Relaxed crystal structures

Tl3CoCl5 (I4/mcm), relaxed in r2SCAN+U+rVV10:
{"group": "I4/mcm", "cell": {"a": 8.222, "c": 14.501}, "sites": [["Tl", "4a", 0, 0, 0.25], ["Tl", "8h", 0.1558, 0.6558, 0], ["Co", "4b", 0, 0.5, 0.25], ["Cl", "4c", 0, 0, 0], ["Cl", "16l", 0.1548, 0.6548, 0.3453]]}

Tl2CoVCl6 (Pc), relaxed in r2SCAN+U+rVV10:
{"group": "Pc", "cell": {"a": 6.866, "b": 11.78, "c": 5.988, "beta": 90.69}, "sites": [["Tl", "2a", 0, 0.1632, 0], ["Tl", "2a", 0.4961, 0.3352, 0.4806], ["Co", "2a", 0.4987, 0.0002, 0.2983], ["V", "2a", 0.9968, 0.5, 0.1901], ["Cl", "2a", 0.2446, 0.4151, 0.9429], ["Cl", "2a", 0.2558, 0.0831, 0.5436], ["Cl", "2a", 0.4988, 0.1629, 0.0503], ["Cl", "2a", 0.7407, 0.0834, 0.5567], ["Cl", "2a", 0.7493, 0.415, 0.9359], ["Cl", "2a", 0.9963, 0.3329, 0.4388]]}

Tl2NiCoCl6 (P21/c), relaxed in r2SCAN+U+rVV10:
{"group": "P2_1/c", "cell": {"a": 9.724, "b": 6.823, "c": 6.803, "beta": 89.64}, "sites": [["Co", "2c", 0, 0, 0.5], ["Ni", "2d", 0.5, 0, 0.5], ["Tl", "4e", 0.2567, 0.9999, 0.0017], ["Cl", "4e", 0.2532, 0.0081, 0.5022], ["Cl", "4e", 0.0044, 0.7208, 0.2797], ["Cl", "4e", 0.4962, 0.752, 0.248]]}

Tl2CuCoCl6 (Cmc21), relaxed in r2SCAN+U+rVV10:
{"group": "Cmc2_1", "cell": {"a": 9.561, "b": 13.799, "c": 6.894}, "sites": [["Cu", "4a", 0, 0.1239, 0.25], ["Co", "4a", 0, 0.3748, 0.7421], ["Tl", "8b", 0.2468, 0.1258, 0.7457], ["Cl", "4a", 0, 0.0064, 1.0169], ["Cl", "4a", 0, 0.2452, 0.489], ["Cl", "4a", 0, 0.2572, -0.0153], ["Cl", "4a", 0, 0.5068, 0.9875], ["Cl", "8b", 0.2451, 0.1246, 0.2466]]}
